Relaxed structures from a DFT study of TaBr5 adsorbed on bare Cu(111)

They can include metastable forms and reference structures, such as a clean host or a free molecule. Learned potentials proposed many of the starting structures, and made any amorphous part.

A slab (5 Br, 64 Cu and 1 Ta atoms), relaxed in r2SCAN+rVV10 with the first 32 atoms held:
70
Lattice="10.07 0 0 -5.035 8.7209 0 0 0 27" pbc="T T F"
Cu 0 1.454 5
Cu 2.518 1.454 5
Cu 5.035 1.454 5
Cu 7.553 1.454 5
Cu -1.259 3.634 5
Cu 1.259 3.634 5
Cu 3.776 3.634 5
Cu 6.294 3.634 5
Cu -2.518 5.814 5
Cu 0 5.814 5
Cu 2.518 5.814 5
Cu 5.035 5.814 5
Cu -3.776 7.994 5
Cu -1.259 7.994 5
Cu 1.259 7.994 5
Cu 3.776 7.994 5
Cu 1.259 0.727 7.056
Cu 3.776 0.727 7.056
Cu 6.294 0.727 7.056
Cu 8.811 0.727 7.056
Cu 0 2.907 7.056
Cu 2.518 2.907 7.056
Cu 5.035 2.907 7.056
Cu 7.553 2.907 7.056
Cu -1.259 5.087 7.056
Cu 1.259 5.087 7.056
Cu 3.776 5.087 7.056
Cu 6.294 5.087 7.056
Cu -2.518 7.267 7.056
Cu 0 7.267 7.056
Cu 2.518 7.267 7.056
Cu 5.035 7.267 7.056
Cu 2.461 0.028 9.087
Cu 5.029 0.033 9.088
Cu 7.51 0.017 9.114
Cu 10.052 0.016 9.114
Cu 1.236 2.197 9.104
Cu 3.747 2.181 9.137
Cu 6.254 2.199 9.105
Cu 8.778 2.202 9.087
Cu -0.031 4.394 9.107
Cu 2.485 4.375 9.089
Cu 5.008 4.375 9.088
Cu 7.518 4.393 9.107
Cu -1.292 6.544 9.096
Cu 1.22 6.564 9.098
Cu 3.75 6.565 9.088
Cu 6.274 6.559 9.101
Cu -1.298 8.048 11.001
Cu -0.068 1.48 11.12
Cu 7.528 1.484 11.121
Cu -1.304 3.655 11.116
Cu 1.212 3.671 11.102
Cu 3.731 3.682 11.099
Cu 6.252 3.671 11.103
Cu 2.498 5.832 11.104
Cu 4.975 5.828 11.105
Cu 3.735 8.019 11.113
Cu 2.457 1.48 11.213
Cu 4.998 1.483 11.229
Cu -2.562 5.83 11.182
Cu -0.04 5.825 11.172
Cu -3.826 8.005 11.172
Cu 1.228 8.015 11.171
Ta 3.744 0.043 13.417
Br -3.119 6.85 13.491
Br 0.6 6.89 13.456
Br 1.903 1.784 13.649
Br 5.547 1.845 13.66
Br -1.246 8.473 15.913

A slab (5 Br, 64 Cu and 1 Ta atoms), relaxed in rev-vdW-DF2 with the first 32 atoms held:
70
Lattice="10.204 0 0 -5.102 8.8369 0 0 0 27.3591" pbc="T T F"
Cu 0 1.473 5.066
Cu 2.551 1.473 5.066
Cu 5.102 1.473 5.066
Cu 7.653 1.473 5.066
Cu -1.276 3.682 5.066
Cu 1.276 3.682 5.066
Cu 3.826 3.682 5.066
Cu 6.378 3.682 5.066
Cu -2.551 5.891 5.066
Cu 0 5.891 5.066
Cu 2.551 5.891 5.066
Cu 5.102 5.891 5.066
Cu -3.826 8.1 5.066
Cu -1.276 8.1 5.066
Cu 1.276 8.1 5.066
Cu 3.826 8.1 5.066
Cu 1.276 0.737 7.15
Cu 3.826 0.737 7.15
Cu 6.378 0.737 7.15
Cu 8.928 0.737 7.15
Cu 0 2.946 7.15
Cu 2.551 2.946 7.15
Cu 5.102 2.946 7.15
Cu 7.653 2.946 7.15
Cu -1.276 5.155 7.15
Cu 1.276 5.155 7.15
Cu 3.826 5.155 7.15
Cu 6.378 5.155 7.15
Cu -2.551 7.364 7.15
Cu 0 7.364 7.15
Cu 2.552 7.364 7.15
Cu 5.102 7.364 7.15
Cu 2.529 0.009 9.231
Cu 5.077 0.008 9.218
Cu 7.609 0.013 9.224
Cu 10.169 0.017 9.203
Cu 1.241 2.238 9.231
Cu 3.793 2.22 9.204
Cu 6.353 2.225 9.204
Cu 8.894 2.235 9.224
Cu -0.03 4.408 9.21
Cu 2.512 4.441 9.216
Cu 5.076 4.441 9.205
Cu 3.783 6.638 9.225
Cu 6.354 6.64 9.222
Cu -1.325 6.66 9.209
Cu 1.255 6.653 9.216
Cu -2.565 4.442 9.254
Cu 5.063 1.519 11.248
Cu 7.602 1.491 11.248
Cu 3.805 3.69 11.245
Cu 6.317 3.698 11.245
Cu -0.066 5.899 11.159
Cu 5.049 5.911 11.248
Cu -0.037 1.48 11.264
Cu 2.513 1.497 11.263
Cu 1.245 3.697 11.314
Cu 2.524 5.921 11.312
Cu -3.881 8.146 11.265
Cu -1.31 8.14 11.311
Cu 1.242 8.132 11.32
Cu 3.788 8.128 11.266
Cu -1.317 3.703 11.374
Cu -2.6 5.93 11.358
Br 1.862 4.835 13.63
Ta -0.709 5.538 13.615
Br 0.054 8.075 13.662
Br -1.37 3.073 13.85
Br -3.139 6.276 13.831
Br -0.423 5.65 16.11

A slab (5 Br, 64 Cu and 1 Ta atoms), relaxed in vdW-DF2 with the first 32 atoms held:
70
Lattice="10.6168 0 0 -5.3084 9.1944 0 0 0 28.4661" pbc="T T F"
Cu 0 1.533 5.271
Cu 2.655 1.533 5.271
Cu 5.308 1.533 5.271
Cu 7.963 1.533 5.271
Cu -1.327 3.831 5.271
Cu 1.327 3.831 5.271
Cu 3.981 3.831 5.271
Cu 6.636 3.831 5.271
Cu -2.655 6.13 5.271
Cu 0 6.13 5.271
Cu 2.655 6.13 5.271
Cu 5.308 6.13 5.271
Cu -3.981 8.428 5.271
Cu -1.327 8.428 5.271
Cu 1.327 8.428 5.271
Cu 3.981 8.428 5.271
Cu 1.327 0.766 7.439
Cu 3.981 0.766 7.439
Cu 6.636 0.766 7.439
Cu 9.289 0.766 7.439
Cu 0 3.065 7.439
Cu 2.655 3.065 7.439
Cu 5.308 3.065 7.439
Cu 7.963 3.065 7.439
Cu -1.327 5.363 7.439
Cu 1.327 5.363 7.439
Cu 3.981 5.363 7.439
Cu 6.636 5.363 7.439
Cu -2.655 7.662 7.439
Cu 0 7.662 7.439
Cu 2.655 7.662 7.439
Cu 5.308 7.662 7.439
Cu 2.629 0.014 9.588
Cu 5.283 0.015 9.584
Cu 7.938 0.015 9.581
Cu 10.589 0.011 9.579
Cu 1.302 2.31 9.581
Cu 3.955 2.313 9.582
Cu 6.612 2.313 9.58
Cu 9.264 2.317 9.591
Cu -0.028 4.605 9.584
Cu 2.63 4.616 9.585
Cu 5.284 4.612 9.582
Cu 7.94 4.613 9.602
Cu -1.36 6.913 9.588
Cu 1.304 6.911 9.584
Cu 3.952 6.911 9.586
Cu 6.611 6.907 9.591
Cu -0.021 1.536 11.728
Cu 2.63 1.548 11.738
Cu 7.932 1.544 11.73
Cu 5.283 1.558 11.727
Cu 1.311 3.837 11.715
Cu 3.957 3.844 11.736
Cu 6.6 3.842 11.731
Cu -0.035 6.141 11.706
Cu 2.626 6.147 11.748
Cu 5.269 6.142 11.724
Cu 3.955 8.444 11.74
Cu -4.014 8.451 11.731
Cu -1.351 8.452 11.732
Cu 1.308 8.451 11.727
Cu -1.348 3.837 11.761
Cu -2.688 6.15 11.759
Br -1.013 3.547 14.918
Br -3.121 6.356 14.947
Br -0.298 8.462 14.975
Br 1.823 5.641 15.062
Ta -0.657 6.002 15.53
Br -0.715 5.979 17.975

The free adsorbate (5 Br and 1 Ta atoms), relaxed in rev-vdW-DF2:
6
pbc="F F F"
Ta 0 0.001 -0.001
Br -0.769 1.112 -2.024
Br 0.007 2.18 1.196
Br -1.613 -0.869 1.598
Br 2.384 -0.242 0.42
Br -0.009 -2.183 -1.189

The free adsorbate (5 Br and 1 Ta atoms), relaxed in vdW-DF2:
6
pbc="F F F"
Ta 0 0 0
Br -0.787 1.132 -2.063
Br 0.012 2.225 1.223
Br -1.652 -0.885 1.629
Br 2.434 -0.243 0.426
Br -0.007 -2.23 -1.215
